Relaxed structures from a DFT study of these cases:
- Ti in place of one Co atom 0.2 Å below the Al/Co-terminated CoAl(110) surface
- Ti in place of one Co atom 2.1 Å below the Al/Co-terminated CoAl(110) surface
- Ti in place of one Co atom 4.1 Å below the Al/Co-terminated CoAl(110) surface

They can include metastable forms, forms that only their symmetry keeps from distorting, and reference structures, such as a clean host or a free molecule. Many lattices were held, and may come from another functional. Learned potentials proposed many of the starting structures, and made any amorphous part.

A slab (36 Al, 35 Co and 1 Ti atoms), relaxed in rev-vdW-DF2 with the first 24 atoms held:
72
Lattice="8.509 0 0 -2.8363 8.0223 0 0 0 23.5" pbc="T T F"
Al 0 0 5.5
Co 6.145 0.669 5.5
Al 3.782 1.337 5.5
Co 1.418 2.006 5.5
Al -0.945 2.674 5.5
Co 5.2 3.343 5.5
Al 2.836 4.011 5.5
Co 0.473 4.68 5.5
Al -1.891 5.348 5.5
Co 4.255 6.017 5.5
Al 1.891 6.685 5.5
Co -0.473 7.354 5.5
Co 4.255 0 7.506
Al 1.891 0.669 7.506
Co -0.473 1.337 7.506
Al 5.673 2.006 7.506
Co 3.309 2.674 7.506
Al 0.945 3.343 7.506
Co -1.418 4.011 7.506
Al 4.727 4.68 7.506
Co 2.364 5.348 7.506
Al 0 6.017 7.506
Co -2.364 6.685 7.506
Al 3.782 7.354 7.506
Al 0 0 9.503
Co 6.145 0.669 9.513
Al 3.781 1.339 9.501
Co 1.418 2.007 9.513
Al -0.944 2.672 9.506
Co 5.201 3.343 9.515
Al 2.837 4.011 9.503
Co 0.472 4.679 9.515
Al -1.891 5.35 9.506
Co 4.255 6.016 9.513
Al 1.892 6.684 9.501
Co -0.472 7.353 9.513
Co 4.255 0 11.496
Al 1.888 0.668 11.52
Co -0.467 1.333 11.511
Al 5.672 2.012 11.529
Co 3.306 2.676 11.506
Al 0.946 3.348 11.533
Co -1.417 4.011 11.502
Al 4.728 4.674 11.533
Co 2.368 5.347 11.506
Al 0.003 6.011 11.529
Co 6.141 6.689 11.511
Al 3.787 7.355 11.521
Co 6.164 0.665 13.502
Al 3.788 1.332 13.495
Co 1.426 1.997 13.517
Al -0.941 2.675 13.501
Al 2.838 4.011 13.527
Al 6.616 5.348 13.501
Co 4.249 6.026 13.517
Al 1.886 6.69 13.495
Co -0.49 7.357 13.502
Al 0.001 0 13.572
Co 5.233 3.353 13.554
Co 0.442 4.669 13.553
Co 3.371 2.619 15.428
Co 2.303 5.403 15.428
Co 1.419 8.021 15.402
Co -0.501 1.483 15.463
Co 6.175 6.54 15.463
Al 1.862 0.652 15.662
Al 5.615 1.858 15.672
Al 1.14 3.305 15.663
Al 4.534 4.717 15.663
Al 0.058 6.163 15.671
Al 3.813 7.371 15.663
Ti -1.418 4.01 15.826

A slab (36 Al, 35 Co and 1 Ti atoms), relaxed in rev-vdW-DF2 with the first 24 atoms held:
72
Lattice="8.509 0 0 -2.8363 8.0223 0 0 0 23.5" pbc="T T F"
Al 0 0 5.5
Co 6.145 0.669 5.5
Al 3.782 1.337 5.5
Co 1.418 2.006 5.5
Al -0.945 2.674 5.5
Co 5.2 3.343 5.5
Al 2.836 4.011 5.5
Co 0.473 4.68 5.5
Al -1.891 5.348 5.5
Co 4.255 6.017 5.5
Al 1.891 6.685 5.5
Co -0.473 7.354 5.5
Co 4.255 0 7.506
Al 1.891 0.669 7.506
Co -0.473 1.337 7.506
Al 5.673 2.006 7.506
Co 3.309 2.674 7.506
Al 0.945 3.343 7.506
Co -1.418 4.011 7.506
Al 4.727 4.68 7.506
Co 2.364 5.348 7.506
Al 0 6.017 7.506
Co -2.364 6.685 7.506
Al 3.782 7.354 7.506
Co 6.145 0.669 9.52
Al 3.787 1.339 9.498
Co 1.418 2.006 9.508
Al 7.559 2.673 9.498
Co 5.201 3.343 9.52
Al 2.836 4.015 9.508
Co 0.469 4.678 9.507
Al -1.893 5.351 9.508
Co 4.255 6.017 9.522
Al 1.893 6.683 9.509
Co -0.468 7.356 9.507
Al -2.836 8.019 9.508
Co 4.251 0.012 11.504
Al 1.895 0.671 11.508
Co 8.029 1.347 11.499
Co 3.318 2.665 11.499
Al 0.943 3.341 11.508
Co -1.413 4 11.504
Al 4.729 4.684 11.538
Co 2.368 5.35 11.527
Al 0 6.018 11.509
Co 6.142 6.685 11.527
Al 3.782 7.35 11.538
Al 5.673 2.006 11.559
Al 0.049 0.098 13.501
Co 6.155 0.62 13.543
Al 3.798 1.346 13.545
Co 1.419 2.006 13.495
Al 7.55 2.667 13.545
Co 5.192 3.394 13.543
Al 2.789 3.915 13.501
Co 0.502 4.664 13.512
Al -1.774 5.313 13.506
Al 1.776 6.723 13.506
Co -0.5 7.371 13.512
Ti 4.256 6.017 13.964
Co 2.507 5.393 15.423
Co 6.006 6.642 15.422
Co 8.03 1.318 15.47
Co 3.319 2.697 15.471
Co -1.406 4.021 15.473
Co 1.41 8.017 15.474
Al 1.895 0.69 15.637
Al 0.945 3.325 15.637
Al 0.002 6.019 15.615
Al 5.675 2.008 15.68
Al 4.801 4.521 16.104
Al 3.713 7.517 16.101

A slab (36 Al, 35 Co and 1 Ti atoms), relaxed in rev-vdW-DF2 with the first 24 atoms held:
72
Lattice="8.509 0 0 -2.8363 8.0223 0 0 0 23.5" pbc="T T F"
Al 0 0 5.5
Co 6.145 0.669 5.5
Al 3.782 1.337 5.5
Co 1.418 2.006 5.5
Al -0.945 2.674 5.5
Co 5.2 3.343 5.5
Al 2.836 4.011 5.5
Co 0.473 4.68 5.5
Al -1.891 5.348 5.5
Co 4.255 6.017 5.5
Al 1.891 6.685 5.5
Co -0.473 7.354 5.5
Co 4.255 0 7.506
Al 1.891 0.669 7.506
Co -0.473 1.337 7.506
Al 5.673 2.006 7.506
Co 3.309 2.674 7.506
Al 0.945 3.343 7.506
Co -1.418 4.011 7.506
Al 4.727 4.68 7.506
Co 2.364 5.348 7.506
Al 0 6.017 7.506
Co -2.364 6.685 7.506
Al 3.782 7.354 7.506
Al 0 0 9.502
Al 3.766 1.377 9.459
Co 1.406 2.017 9.517
Al 7.559 2.672 9.505
Co 5.198 3.358 9.516
Al 2.836 4.011 9.539
Co 0.475 4.664 9.516
Al -1.886 5.351 9.505
Co 4.267 6.006 9.518
Al 1.907 6.645 9.459
Co 6.121 0.66 9.551
Co -0.448 7.362 9.551
Al 1.772 0.711 11.535
Co 8.009 1.351 11.534
Al 5.719 2.11 11.535
Co -1.418 4.011 11.533
Al -0.046 5.912 11.534
Co -2.336 6.671 11.534
Al 3.901 7.311 11.536
Co 3.322 2.627 11.553
Al 0.958 3.346 11.555
Al 4.715 4.676 11.555
Co 2.351 5.396 11.553
Ti 4.254 0 11.661
Co 6.076 0.643 13.463
Co -0.402 7.38 13.463
Al 0.001 0 13.576
Co 1.398 2.014 13.555
Al 7.551 2.664 13.58
Co 5.203 3.363 13.555
Al 2.837 4.011 13.593
Co 0.47 4.66 13.555
Al -1.877 5.359 13.58
Co 4.276 6.008 13.555
Al 3.745 1.442 13.742
Al 1.929 6.581 13.742
Co 4.255 0 15.546
Co 8.033 1.325 15.491
Co -1.418 4.012 15.488
Co -2.359 6.698 15.491
Co 3.286 2.735 15.589
Co 2.387 5.287 15.589
Al 1.893 0.668 15.715
Al 5.679 2.008 15.719
Al 0.915 3.333 15.727
Al 4.759 4.69 15.727
Al -0.005 6.016 15.718
Al 3.781 7.355 15.716
